Relaxed structures from a DFT study of Al on Ga's site next to interstitial N in GaN (P63mc)

They can include metastable forms, forms that only their symmetry keeps from distorting, and reference structures, such as a clean host or a free molecule. Many lattices were held, and may come from another functional. Learned potentials proposed many of the starting structures, and made any amorphous part.

A supercell with the defect (1 Al, 77 Ga and 79 N atoms, charge +2, net moment 1 μB), relaxed in HSE06:
157
Lattice="11.1438 -2.7574 5.1846 -1.592 -8.2721 10.3692 6.3679 -5.5148 -10.3692" pbc="T T T"
N 7.975 -6.468 -8.421
Ga 6.365 -7.361 -7.767
N 9.557 -7.359 -5.827
N 12.748 -7.351 -5.822
N 6.37 -7.341 -5.822
N 4.739 -4.619 -5.732
Ga 6.386 -9.188 -5.211
Ga 11.15 -6.436 -5.19
Ga 4.77 -6.478 -5.132
Ga 7.97 -6.468 -5.142
N 6.4 -9.167 -3.266
N 9.557 -9.191 -3.234
N 12.734 -9.193 -3.232
N 15.905 -9.207 -3.234
N 4.775 -6.444 -3.202
N 7.963 -6.434 -3.21
N 11.128 -6.43 -3.238
N 3.177 -3.677 -3.199
N 6.367 -3.679 -3.237
Ga 4.78 -10.015 -2.703
Ga 14.296 -10.157 -2.601
Ga 7.968 -10.108 -2.604
Ga 11.14 -10.116 -2.594
Ga 9.55 -7.359 -2.584
Ga 12.681 -7.357 -2.593
Ga 6.376 -7.346 -2.579
Ga 4.776 -4.598 -2.585
Ga 7.962 -4.593 -2.588
Ga 15.613 -7.534 -2.403
N 4.782 -10.054 -0.759
N 6.363 -12.858 -0.697
Al 4.786 -11.893 -0.634
N 7.955 -10.113 -0.643
N 11.141 -10.11 -0.641
N 14.325 -10.107 -0.649
N 9.552 -7.357 -0.634
N 12.732 -7.352 -0.639
N 3.177 -7.346 -0.635
N 6.371 -7.348 -0.631
N 4.777 -4.593 -0.637
N 7.957 -4.594 -0.641
N 11.146 -4.604 -0.64
N 3.178 -1.83 -0.628
Ga 7.95 -11.948 -0.019
Ga 11.14 -11.945 -0.005
Ga 14.309 -11.946 -0.025
Ga 6.367 -9.187 -0.039
Ga 9.551 -9.193 -0.001
Ga 12.728 -9.191 0.001
Ga 4.775 -6.429 -0.008
Ga 7.966 -6.429 -0.006
Ga 11.137 -6.438 0.006
Ga 3.183 -3.677 -0.007
Ga 6.368 -3.677 0.002
Ga 9.552 -3.688 -0.017
Ga 1.587 -0.906 -0.018
Ga 14.289 -6.423 0.057
N 4.575 -11.763 1.258
N 7.969 -11.953 1.95
N 11.154 -11.942 1.95
N 14.303 -11.924 1.921
N 3.169 -9.17 1.936
N 6.378 -9.186 1.936
N 7.976 -6.426 1.949
N 3.191 -3.699 1.945
N 9.554 -3.695 1.934
N 9.55 -14.706 1.958
N 9.542 -9.197 1.955
N 12.728 -9.183 1.953
N 1.569 -6.424 1.95
N 4.779 -6.441 1.951
N 11.143 -6.435 1.958
N 6.372 -3.678 1.955
N 4.785 -12.27 2.299
Ga 9.598 -12.87 2.593
Ga 12.74 -12.865 2.584
Ga 7.97 -10.114 2.607
Ga 11.142 -10.106 2.592
Ga 14.31 -10.098 2.598
Ga 9.558 -7.357 2.594
Ga 12.725 -7.353 2.607
Ga 3.152 -7.294 2.582
Ga 6.4 -7.303 2.586
Ga 1.586 -4.587 2.583
Ga 4.785 -4.6 2.59
Ga 7.963 -4.594 2.591
Ga 11.144 -4.601 2.589
Ga 3.213 -1.889 2.589
Ga 6.365 -1.842 2.592
Ga 6.639 -13.04 2.737
Ga 4.771 -9.702 2.735
N 14.342 -15.617 4.478
N 9.559 -12.866 4.547
N 12.747 -12.872 4.546
N 1.597 -10.12 4.55
N 11.142 -10.114 4.546
N 3.19 -7.363 4.533
N 6.372 -7.363 4.539
N 9.554 -7.355 4.547
N 1.603 -4.594 4.532
N 4.783 -4.601 4.542
N 7.968 -4.591 4.547
N 11.143 -4.587 4.549
N 6.402 -12.885 4.611
N 4.777 -10.11 4.567
N 7.962 -10.116 4.553
N 12.729 -7.349 4.555
Ga 14.337 -11.944 5.145
Ga 12.755 -14.71 5.169
Ga 4.778 -11.97 5.195
Ga 7.994 -11.938 5.231
Ga 11.155 -11.948 5.187
Ga 3.155 -9.183 5.22
Ga 6.401 -9.186 5.222
Ga 9.56 -9.189 5.189
Ga 12.726 -9.186 5.18
Ga 1.602 -6.427 5.167
Ga 4.781 -6.435 5.181
Ga 7.968 -6.434 5.179
Ga 11.14 -6.429 5.186
Ga 3.195 -3.684 5.184
Ga 6.371 -3.677 5.18
Ga 9.558 -3.662 5.164
N 12.721 -14.715 7.141
N 11.153 -11.954 7.143
N 9.551 -9.195 7.144
N 7.957 -6.457 7.133
N 1.617 -6.427 7.116
N 4.779 -6.437 7.131
N 11.136 -6.427 7.143
N 7.968 -11.942 7.165
N 3.182 -9.193 7.151
N 6.368 -9.202 7.153
Ga 0.063 -7.385 7.702
Ga 9.556 -12.871 7.782
Ga 12.729 -12.873 7.789
Ga 1.593 -10.115 7.795
Ga 4.773 -10.118 7.783
Ga 7.967 -10.107 7.799
Ga 11.134 -10.114 7.783
Ga 3.197 -7.351 7.781
Ga 6.359 -7.361 7.774
Ga 9.553 -7.362 7.781
N 4.769 -10.113 9.729
N 11.143 -10.11 9.745
N 3.177 -7.35 9.733
N 6.357 -7.353 9.719
N 9.553 -7.352 9.744
N 7.964 -10.105 9.755
Ga 11.138 -11.958 10.358
Ga 3.183 -9.19 10.369
Ga 6.354 -9.186 10.353
Ga 9.555 -9.188 10.381
N 11.149 -11.97 12.308
N 6.348 -9.182 12.304
N 9.558 -9.18 12.394
Ga 7.907 -10.14 12.878
